Relaxed structures from a DFT study of an N vacancy near the interface of Si3N4 on Si(001)

They can include metastable forms and reference structures, such as a clean host or a free molecule. Learned potentials proposed many of the starting structures, and made any amorphous part.

A reaction's end (H19N71Si163, charge +2), relaxed in r2SCAN:
253
Lattice="11.5491 0 0 0 11.5491 0 0.5542 0.4135 28.1478" pbc="T T T"
N 6.856 3.517 0.023
N 11.402 5.012 0.062
Si 6.573 8.939 0.064
N 6.565 10.629 0.124
H 0.113 5.974 0.246
N 4.038 3.927 0.462
N 4.163 0.205 0.568
Si 9.719 0.448 0.801
Si 9.934 4.539 0.97
Si 9.722 8.451 0.989
Si 2.478 3.458 1.142
Si 5.642 3.794 1.214
Si 2.553 11.513 1.238
Si 2.809 7.73 1.324
Si 5.651 11.411 1.415
Si 5.205 7.83 1.55
Si 9.97 2.366 2.215
Si 2.122 5.67 2.339
Si 9.769 6.375 2.369
Si 5.883 5.807 2.507
Si 9.625 10.204 2.484
Si 5.991 1.919 2.578
Si 2.159 9.639 2.579
Si 2.264 1.807 2.701
Si 5.714 9.678 2.932
Si 8.034 2.177 3.72
Si 0.182 6.067 3.697
Si 0.2 2.162 3.786
Si 7.87 6.06 3.768
Si 0.093 9.899 3.766
Si 3.961 5.785 3.883
Si 7.82 9.863 3.955
Si 4.141 1.947 4.051
Si 3.836 9.748 4.22
Si 0.175 4.127 5.108
Si 7.923 4.096 5.114
Si 0.157 7.942 5.137
Si 0.158 0.243 5.188
Si 7.887 0.291 5.219
Si 7.847 7.901 5.237
Si 4.039 3.945 5.299
Si 3.943 7.715 5.316
Si 3.996 0.141 5.487
Si 9.819 4.088 6.516
Si 9.801 0.211 6.591
Si 2.054 4.059 6.559
Si 6.012 4.06 6.558
Si 2.011 7.873 6.606
Si 5.924 7.864 6.596
Si 9.799 7.887 6.551
Si 2.003 0.231 6.679
Si 6.004 0.218 6.673
Si 9.8 2.18 7.91
Si 9.798 5.982 7.938
Si 9.796 9.806 7.939
Si 2.027 2.182 7.977
Si 5.966 2.176 7.973
Si 2.042 5.963 7.954
Si 5.959 5.962 7.96
Si 2.056 9.8 7.962
Si 5.961 9.793 7.96
Si 3.995 2.191 9.283
Si 7.897 2.187 9.308
Si 11.675 2.188 9.339
Si 3.996 5.999 9.281
Si 7.873 5.992 9.321
Si 11.699 5.974 9.332
Si 4.007 9.821 9.287
Si 7.872 9.798 9.324
Si 11.705 9.792 9.337
Si 4.002 0.227 10.586
Si 7.877 0.231 10.607
Si 11.704 0.218 10.619
Si 3.985 4.108 10.665
Si 7.867 4.096 10.71
Si 11.699 4.1 10.73
Si 4 7.902 10.682
Si 7.855 7.892 10.723
Si 11.712 7.871 10.729
Si 2.091 0.253 11.95
Si 5.927 0.274 11.92
Si 5.896 4.121 12.03
Si 9.792 11.722 11.967
Si 2.096 4.129 12.076
Si 9.785 4.108 12.085
Si 2.103 7.911 12.101
Si 5.899 7.92 12.083
Si 9.779 7.867 12.083
Si 9.804 2.101 13.28
Si 2.137 2.157 13.34
Si 5.859 2.168 13.321
Si 2.054 9.923 13.344
Si 5.937 9.948 13.307
Si 9.785 9.823 13.368
Si 2.128 6 13.55
Si 5.901 5.985 13.491
Si 9.754 5.992 13.534
Si 7.839 2.048 14.521
Si 11.744 2.061 14.609
Si 3.995 10.133 14.622
Si 7.843 9.784 14.677
Si 11.7 9.862 14.745
Si 3.988 2.252 14.807
Si 7.792 5.903 14.896
Si 11.718 6.054 14.881
Si 4.051 6.068 15.004
Si 7.805 11.756 15.926
Si 7.866 3.788 16.04
Si 11.624 3.932 15.987
Si 4.124 8.294 15.971
Si 11.598 0.252 16.098
Si 7.744 7.908 16.139
Si 3.926 0.39 16.235
Si 11.818 8.028 16.235
Si 4.132 4.01 16.444
H 9.583 9.802 17.182
Si 9.625 0.716 17.319
Si 9.782 3.195 17.263
Si 9.717 8.305 17.295
Si 1.918 4.102 17.362
Si 2.352 8.621 17.399
Si 5.986 11.738 17.395
Si 5.895 8.569 17.479
Si 6.215 3.262 17.642
Si 1.861 11.779 17.605
N 6.046 10.173 18.198
N 2.117 10.175 18.313
N 6.282 1.594 18.44
N 2.751 7.368 18.549
N 5.642 7.398 18.741
N 9.805 4.037 18.837
H 6.398 6.725 18.837
N 1.365 4.543 18.922
H 11.579 7.096 18.902
H 6.782 10.139 18.915
N 6.676 4.357 18.952
N 4.042 5.078 19.433
Si 4.186 6.818 19.413
N 11.089 9.865 19.439
Si 9.849 11.111 19.424
Si 1.344 7.252 19.557
Si 9.784 8.656 19.604
Si 8.246 4.074 19.672
Si 11.324 4.221 19.704
Si 1.196 10.022 19.763
Si 0.63 1.222 19.998
N 8.698 10.002 20.108
Si 6.447 1.679 20.204
Si 5.403 4.292 20.195
Si 2.521 4.861 20.285
N 10.562 0.732 20.416
N 0.486 2.838 20.521
N 7.861 2.606 20.589
N 1.59 8.651 20.569
H 9.965 1.513 20.688
N 5.143 2.693 20.706
N 1.756 6.27 20.842
H 4.019 10.235 20.878
N 9.319 7.713 20.989
H 6.149 8.649 21.023
N 1.423 11.379 21.03
N 8.431 5.023 21.096
N 10.99 5.001 21.233
N 4.153 7.146 21.185
N 6.031 0.531 21.481
H 6.552 5.789 21.611
Si 2.573 7.674 21.556
Si 8.361 9.158 21.622
H 0.596 11.137 21.595
N 5.812 5.1 21.661
Si 9.638 6.112 21.697
N 3.134 4.317 21.804
N 6.637 9.162 21.756
N 4.033 10.36 21.891
Si 11.282 3.422 21.986
Si 8.333 3.556 21.987
Si 4.941 1.769 22.153
Si 4.318 5.683 22.221
N 3.216 1.522 22.331
Si 5.754 10.541 22.296
N 9.817 2.727 22.36
Si 2.763 11.417 22.376
H 11.604 8.75 22.538
Si 2.547 3.057 22.83
H 10.934 11.861 22.874
N 11.322 7.93 23.06
N 2.421 8.066 23.131
N 0.855 2.955 23.15
N 8.987 9.494 23.239
N 9.327 6.368 23.424
N 8.024 3.768 23.691
N 8.252 0.907 23.846
N 5.469 2.002 23.809
N 10.917 11.495 23.824
Si 9.129 2.379 23.898
N 4.239 5.912 23.912
Si 9.837 8.04 23.855
N 2.154 10.8 23.883
Si 1.12 7.393 23.95
N 6.08 10.793 24
N 1.384 5.747 24.055
H 4.485 7.89 24.229
Si 9.246 11.039 24.195
Si 6.617 0.851 24.449
N 3.1 3.486 24.365
Si 2.701 9.184 24.379
H 0.624 5.236 24.5
Si 8.412 5.284 24.484
Si 2.845 5.167 24.738
N 4.341 8.779 24.698
Si 12.017 2.722 24.808
Si 0.817 11.518 24.808
N 7.067 6.267 24.876
N 10.314 2.49 25.044
Si 5.518 5.611 25.02
Si 4.49 2.763 25.073
Si 5.594 9.735 25.297
N 1.42 8.383 25.354
N 1.316 1.467 25.522
N 10.112 8.365 25.57
N 5.253 4.111 25.785
N 11.977 4.068 25.859
N 8.822 10.805 25.86
N 9.128 4.835 26.009
N 6.595 0.986 26.183
Si 10.34 3.692 26.24
N 11.896 10.677 26.156
N 3.941 1.7 26.305
N 7 8.813 26.275
Si 11.677 8.999 26.292
Si 6.79 7.05 26.441
Si 8.829 9.194 26.37
N 2.829 5.317 26.468
N 4.762 10.553 26.51
N 5.213 6.492 26.559
Si 2.323 1.699 26.942
Si 5.053 0.605 27.001
H 4.092 9.996 27.024
Si 8.019 11.92 27.037
Si 1.428 4.557 27.141
Si 4.454 5.042 27.068
H 10.334 3.224 27.622
Si 8.596 5.052 27.68
N 7.819 6.56 27.676
Si 12.005 11.057 27.839
N 9.057 1.321 27.882
N 2.068 3.167 27.922
H 2.991 8.336 28.039
N 11.613 9.226 28.048
N 2.046 11.867 27.989
H 7.743 2.96 28.12
H 8.397 7.289 28.084
N 8.85 8.984 28.076

A reaction's end (H19N71Si163, charge +2), relaxed in HSE06:
253
Lattice="11.5491 0 0 0 11.5491 0 0.5542 0.4135 28.1478" pbc="T T T"
N 6.858 3.526 0.034
Si 6.555 8.941 0.047
N 11.405 5.001 0.102
N 6.546 10.629 0.126
H 0.081 5.978 0.24
N 4.038 3.937 0.473
N 4.154 0.218 0.58
Si 9.708 0.446 0.802
Si 9.926 4.543 0.987
Si 9.712 8.46 0.975
Si 2.484 3.458 1.148
Si 5.64 3.798 1.217
Si 2.548 11.517 1.244
Si 2.821 7.724 1.346
Si 5.641 11.409 1.417
Si 5.211 7.831 1.563
Si 9.968 2.362 2.215
Si 2.129 5.661 2.344
Si 9.775 6.385 2.374
Si 5.89 5.806 2.511
Si 9.632 10.203 2.484
Si 5.992 1.916 2.576
Si 2.171 9.639 2.586
Si 2.272 1.806 2.708
Si 5.719 9.679 2.937
Si 8.039 2.167 3.717
Si 0.191 6.063 3.697
Si 0.205 2.157 3.782
Si 7.879 6.056 3.769
Si 0.104 9.891 3.763
Si 3.97 5.778 3.885
Si 7.829 9.856 3.953
Si 4.152 1.941 4.055
Si 3.844 9.745 4.226
Si 0.191 4.119 5.101
Si 7.937 4.086 5.108
Si 0.176 7.936 5.134
Si 0.172 0.235 5.182
Si 7.901 0.282 5.215
Si 7.861 7.894 5.235
Si 4.056 3.939 5.301
Si 3.958 7.707 5.313
Si 4.011 0.136 5.49
Si 9.838 4.071 6.503
Si 9.819 7.874 6.543
Si 9.82 0.196 6.583
Si 2.071 4.047 6.555
Si 6.033 4.048 6.554
Si 2.03 7.862 6.605
Si 5.941 7.856 6.591
Si 2.018 0.221 6.677
Si 6.022 0.206 6.67
Si 9.825 2.165 7.897
Si 9.827 5.962 7.917
Si 9.819 9.791 7.931
Si 2.049 2.17 7.974
Si 5.99 2.163 7.966
Si 2.067 5.95 7.95
Si 5.985 5.952 7.95
Si 2.078 9.788 7.959
Si 5.984 9.78 7.956
Si 4.021 2.174 9.276
Si 7.927 2.167 9.294
Si 11.696 2.171 9.331
Si 4.026 5.98 9.272
Si 7.911 5.97 9.297
Si 11.721 5.953 9.321
Si 4.032 9.802 9.283
Si 7.899 9.78 9.315
Si 11.726 9.773 9.331
Si 4.037 0.209 10.578
Si 7.913 0.215 10.596
Si 11.727 0.201 10.61
Si 4.019 4.089 10.659
Si 7.896 4.079 10.686
Si 11.723 4.082 10.72
Si 11.738 7.847 10.718
Si 4.039 7.88 10.674
Si 7.904 7.864 10.698
Si 2.119 0.233 11.931
Si 5.967 0.25 11.909
Si 5.938 4.092 12.017
Si 9.823 11.713 11.967
Si 2.124 4.109 12.059
Si 9.804 4.096 12.065
Si 9.816 7.847 12.084
Si 2.132 7.869 12.081
Si 5.961 7.863 12.052
Si 6.054 9.89 13.246
Si 2.166 2.136 13.319
Si 5.905 2.144 13.313
Si 9.819 2.1 13.271
Si 2.102 9.889 13.302
Si 9.826 9.812 13.368
Si 5.938 5.947 13.486
Si 2.152 5.967 13.544
Si 9.768 5.966 13.524
Si 7.873 2.029 14.542
Si 4.101 9.992 14.495
Si 11.767 2.091 14.582
Si 7.905 9.769 14.704
Si 11.771 9.83 14.734
Si 4.02 2.223 14.776
Si 7.82 5.879 14.906
Si 11.73 6.02 14.862
Si 4.081 6.001 14.992
Si 4.158 8.226 15.942
Si 4.122 0.252 16.04
Si 11.579 0.283 16.046
Si 11.618 3.927 16.011
Si 7.902 11.747 15.969
Si 7.863 3.764 16.062
Si 7.784 7.887 16.15
Si 11.823 7.983 16.214
Si 4.132 3.958 16.457
H 9.643 9.824 17.148
Si 2.062 11.387 17.055
Si 9.776 3.19 17.295
Si 9.75 8.329 17.31
Si 2.358 8.519 17.347
Si 9.696 0.726 17.414
Si 1.903 4.111 17.412
Si 6.072 11.694 17.412
Si 5.914 8.527 17.471
Si 6.206 3.224 17.668
N 2.072 10.109 18.182
N 6.081 10.127 18.186
N 6.273 1.56 18.462
N 2.753 7.306 18.511
N 5.63 7.356 18.719
H 0.667 1.031 18.823
N 9.772 4.017 18.866
H 6.396 6.706 18.861
H 11.593 7.172 18.878
H 6.788 10.075 18.93
N 6.642 4.326 18.968
N 1.331 4.488 18.969
N 4.005 5.054 19.437
Si 4.178 6.786 19.412
Si 1.357 7.305 19.543
N 11.095 9.908 19.486
Si 9.803 8.684 19.622
Si 9.848 11.131 19.575
Si 8.211 4.061 19.709
Si 11.28 4.184 19.758
Si 1.224 10.132 19.771
N 8.669 9.984 20.096
Si 6.405 1.677 20.244
Si 5.357 4.263 20.212
Si 0.452 1.161 20.322
Si 2.484 4.885 20.311
N 1.683 8.715 20.49
N 7.803 2.623 20.645
N 11.945 2.828 20.617
N 10.416 0.651 20.741
N 5.082 2.671 20.712
N 1.736 6.319 20.831
H 4.011 10.27 20.885
N 1.566 11.476 20.859
N 9.297 7.726 20.987
H 9.824 1.405 21.091
N 8.393 5.043 21.111
H 6.092 8.618 21.095
N 4.149 7.135 21.174
N 10.956 5.032 21.252
N 5.989 0.535 21.51
Si 2.584 7.721 21.534
H 6.522 5.753 21.609
Si 8.328 9.161 21.623
N 5.774 5.076 21.668
Si 9.608 6.135 21.706
N 3.089 4.34 21.825
N 6.606 9.183 21.767
N 3.99 10.378 21.898
Si 8.274 3.595 22.034
Si 11.234 3.477 22.053
Si 4.879 1.758 22.179
Si 4.285 5.68 22.231
Si 5.702 10.548 22.32
Si 2.655 11.435 22.28
N 3.165 1.541 22.376
N 9.763 2.791 22.408
H 11.589 8.772 22.545
H 11.001 11.511 22.826
Si 2.508 3.07 22.857
N 11.303 7.938 23.043
N 2.403 8.077 23.113
N 0.817 3.007 23.198
N 8.97 9.515 23.228
N 9.295 6.396 23.43
N 7.977 3.798 23.737
N 5.438 2.008 23.823
Si 9.821 8.066 23.845
N 2.095 10.817 23.836
N 10.887 11.497 23.837
N 8.221 0.93 23.867
Si 9.091 2.405 23.936
N 4.22 5.928 23.921
Si 1.104 7.407 23.938
N 6.057 10.801 24.018
N 1.368 5.765 24.087
Si 9.225 11.062 24.195
H 4.429 7.906 24.266
Si 2.662 9.227 24.343
N 3.079 3.504 24.384
Si 6.587 0.86 24.461
H 0.616 5.26 24.549
Si 8.392 5.315 24.506
N 4.297 8.813 24.701
Si 11.987 2.73 24.842
Si 2.83 5.181 24.758
Si 0.793 11.524 24.797
N 7.043 6.286 24.899
Si 5.496 5.625 25.032
N 10.282 2.512 25.078
Si 4.466 2.771 25.084
N 1.393 8.413 25.326
Si 5.56 9.75 25.309
N 1.294 1.472 25.535
N 10.094 8.392 25.559
N 5.227 4.125 25.793
N 11.957 4.076 25.894
N 8.795 10.82 25.861
N 9.124 4.88 26.026
N 6.573 0.995 26.196
N 11.896 10.697 26.165
N 3.924 1.706 26.318
Si 10.318 3.72 26.264
N 6.978 8.825 26.292
Si 11.659 9.024 26.274
Si 8.813 9.212 26.366
N 2.813 5.326 26.491
Si 6.766 7.062 26.458
N 4.749 10.56 26.537
N 5.191 6.502 26.569
Si 5.038 0.614 27.013
Si 2.308 1.701 26.95
H 4.041 10.02 27.014
Si 7.998 11.925 27.043
Si 4.437 5.048 27.078
Si 1.42 4.556 27.165
H 10.277 3.24 27.646
Si 8.583 5.076 27.695
N 7.788 6.575 27.702
Si 11.997 11.061 27.842
N 9.036 1.315 27.901
N 2.067 3.17 27.94
N 11.598 9.234 28.036
N 2.032 11.875 28.008
H 7.748 2.973 28.127
H 8.378 7.308 28.082
H 2.999 8.327 28.064
N 8.837 8.99 28.071

A reaction's end (H19N71Si163, charge +2), relaxed in HSE06:
253
Lattice="11.5491 0 0 0 11.5491 0 0.5542 0.4135 28.1478" pbc="T T T"
N 6.861 3.517 0.028
N 11.407 4.99 0.076
Si 6.568 8.931 0.056
N 6.555 10.62 0.127
H 0.09 5.963 0.229
N 4.043 3.938 0.466
N 4.16 0.211 0.574
Si 9.713 0.437 0.817
Si 9.935 4.524 0.972
Si 9.718 8.449 0.986
Si 2.486 3.462 1.141
Si 5.644 3.796 1.214
Si 2.552 11.518 1.242
Si 2.815 7.729 1.343
Si 5.645 11.404 1.418
Si 5.207 7.826 1.562
Si 9.967 2.358 2.22
Si 2.124 5.664 2.34
Si 9.771 6.367 2.365
Si 5.887 5.803 2.512
Si 9.625 10.195 2.49
Si 5.989 1.916 2.577
Si 2.165 9.643 2.585
Si 2.266 1.811 2.702
Si 5.713 9.675 2.938
Si 8.032 2.172 3.721
Si 0.183 6.061 3.696
Si 0.201 2.16 3.787
Si 7.874 6.056 3.769
Si 0.097 9.895 3.768
Si 3.962 5.781 3.882
Si 7.819 9.859 3.959
Si 4.142 1.946 4.053
Si 3.835 9.749 4.226
Si 0.175 4.124 5.108
Si 7.922 4.091 5.114
Si 0.159 7.937 5.135
Si 0.158 0.24 5.187
Si 7.887 0.288 5.219
Si 7.848 7.896 5.237
Si 4.038 3.943 5.3
Si 3.943 7.711 5.313
Si 3.996 0.142 5.489
Si 9.818 4.084 6.514
Si 9.801 7.882 6.549
Si 9.802 0.206 6.589
Si 2.054 4.056 6.559
Si 6.012 4.056 6.555
Si 2.013 7.868 6.605
Si 5.923 7.861 6.592
Si 2.002 0.229 6.679
Si 6.004 0.215 6.672
Si 9.799 2.175 7.906
Si 9.796 5.977 7.933
Si 9.795 9.802 7.936
Si 2.025 2.18 7.977
Si 5.964 2.173 7.969
Si 2.042 5.959 7.955
Si 5.955 5.959 7.954
Si 2.055 9.796 7.96
Si 5.96 9.789 7.957
Si 3.994 2.186 9.281
Si 7.896 2.181 9.301
Si 11.671 2.184 9.336
Si 3.997 5.995 9.28
Si 7.869 5.987 9.312
Si 11.696 5.97 9.329
Si 4.007 9.816 9.286
Si 7.871 9.793 9.318
Si 11.703 9.787 9.334
Si 4.002 0.222 10.583
Si 7.874 0.228 10.601
Si 11.699 0.215 10.614
Si 3.986 4.102 10.663
Si 7.863 4.091 10.698
Si 11.694 4.096 10.724
Si 4 7.898 10.681
Si 7.847 7.885 10.712
Si 11.706 7.866 10.726
Si 2.087 0.248 11.942
Si 5.927 0.269 11.918
Si 5.9 4.112 12.027
Si 9.787 11.719 11.962
Si 2.092 4.124 12.067
Si 9.775 4.106 12.072
Si 2.099 7.903 12.094
Si 5.902 7.915 12.082
Si 9.767 7.858 12.072
Si 9.793 2.103 13.27
Si 2.133 2.153 13.331
Si 5.861 2.162 13.323
Si 2.046 9.916 13.332
Si 5.942 9.945 13.306
Si 9.768 9.813 13.353
Si 2.122 5.991 13.541
Si 5.904 5.977 13.485
Si 9.742 5.985 13.523
Si 7.84 2.042 14.53
Si 11.733 2.066 14.592
Si 3.993 10.12 14.605
Si 7.844 9.792 14.69
Si 11.681 9.843 14.717
Si 3.982 2.247 14.798
Si 7.79 5.903 14.9
Si 11.705 6.04 14.864
Si 4.051 6.051 14.986
Si 4.127 8.273 15.943
Si 11.555 0.24 16.045
Si 7.855 3.783 16.044
Si 11.611 3.928 15.985
Si 7.817 11.762 15.956
Si 7.749 7.913 16.145
Si 3.923 0.378 16.209
Si 11.804 8.01 16.211
Si 4.125 4.006 16.435
H 9.607 9.832 17.175
Si 9.772 3.196 17.267
Si 9.724 8.333 17.296
Si 2.341 8.586 17.346
Si 9.646 0.725 17.355
Si 1.904 4.125 17.37
Si 5.976 11.739 17.394
Si 5.884 8.566 17.466
Si 1.829 11.739 17.496
Si 6.199 3.254 17.648
N 2.093 10.143 18.213
N 6.032 10.169 18.184
N 6.255 1.593 18.449
N 2.741 7.367 18.532
N 5.623 7.398 18.727
N 9.786 4.046 18.832
H 6.38 6.729 18.83
N 1.345 4.567 18.921
H 11.579 7.175 18.903
H 6.766 10.132 18.9
N 6.653 4.353 18.954
N 4.021 5.08 19.431
Si 4.172 6.819 19.406
N 11.121 9.862 19.435
Si 9.898 11.117 19.48
Si 1.351 7.298 19.555
Si 9.809 8.665 19.609
Si 8.228 4.078 19.672
Si 11.305 4.224 19.697
Si 1.232 10.046 19.706
Si 0.623 1.22 19.972
N 8.735 10.007 20.122
Si 6.43 1.691 20.212
Si 5.379 4.288 20.198
H 2.637 11.773 20.212
Si 2.498 4.89 20.286
N 10.649 0.647 20.543
N 0.468 2.835 20.495
N 7.839 2.62 20.591
N 1.649 8.703 20.555
N 5.118 2.691 20.717
N 1.786 11.516 20.728
N 1.737 6.305 20.84
H 10.092 1.399 20.962
N 9.328 7.717 20.989
H 6.159 8.669 21.035
H 3.987 10.068 21
N 8.425 5.029 21.094
N 10.982 4.996 21.23
N 4.146 7.148 21.179
N 6.029 0.547 21.498
H 6.552 5.766 21.608
Si 2.574 7.688 21.557
Si 8.377 9.163 21.624
N 5.797 5.097 21.656
Si 9.635 6.116 21.698
N 3.116 4.335 21.801
N 6.654 9.19 21.754
Si 11.281 3.414 21.971
Si 8.34 3.558 21.981
N 4.051 10.368 21.968
Si 4.947 1.777 22.18
Si 4.308 5.688 22.217
N 9.816 2.705 22.333
Si 5.773 10.559 22.32
N 3.226 1.531 22.379
Si 2.767 11.429 22.41
H 11.608 8.756 22.548
Si 2.547 3.073 22.836
H 11.027 11.52 22.823
N 0.857 2.973 23.139
N 11.324 7.929 23.057
N 2.421 8.069 23.134
N 8.994 9.499 23.238
N 9.324 6.378 23.424
N 8.053 3.77 23.681
N 5.478 2.01 23.829
N 10.907 11.477 23.832
N 8.252 0.911 23.861
Si 9.146 2.371 23.885
N 4.24 5.918 23.911
Si 9.84 8.047 23.853
N 2.111 10.803 23.872
Si 1.118 7.398 23.955
N 6.096 10.799 24.021
N 1.39 5.757 24.072
H 4.466 7.907 24.25
Si 9.242 11.04 24.201
N 3.097 3.495 24.371
Si 2.689 9.196 24.376
Si 6.624 0.858 24.471
H 0.636 5.242 24.522
Si 8.42 5.284 24.484
Si 2.851 5.175 24.748
N 4.327 8.798 24.715
Si 12.03 2.73 24.799
Si 0.791 11.523 24.818
N 7.069 6.255 24.884
N 10.329 2.501 25.029
Si 5.515 5.614 25.022
Si 4.486 2.765 25.082
N 1.409 8.402 25.348
Si 5.593 9.741 25.311
N 1.316 1.469 25.519
N 10.11 8.376 25.567
N 5.241 4.118 25.788
N 11.985 4.069 25.859
N 8.81 10.806 25.864
N 9.136 4.836 26.008
N 6.595 0.992 26.201
Si 10.348 3.692 26.235
N 11.893 10.691 26.176
N 3.939 1.696 26.308
N 6.997 8.81 26.283
Si 11.667 9.016 26.291
Si 6.794 7.045 26.443
Si 8.826 9.198 26.371
N 2.829 5.324 26.478
N 4.768 10.556 26.526
N 5.214 6.494 26.555
Si 2.322 1.697 26.944
Si 5.055 0.608 27.011
H 4.088 10.004 27.028
Si 1.433 4.55 27.145
Si 4.452 5.047 27.071
Si 8.016 11.915 27.05
H 10.329 3.207 27.615
Si 8.599 5.048 27.678
N 7.822 6.557 27.678
N 9.057 1.307 27.896
N 2.08 3.167 27.923
Si 12.004 11.057 27.857
N 11.607 9.228 28.048
N 2.041 11.873 27.999
H 7.745 2.962 28.126
H 8.4 7.288 28.078
H 3 8.334 28.059
N 8.845 8.98 28.075
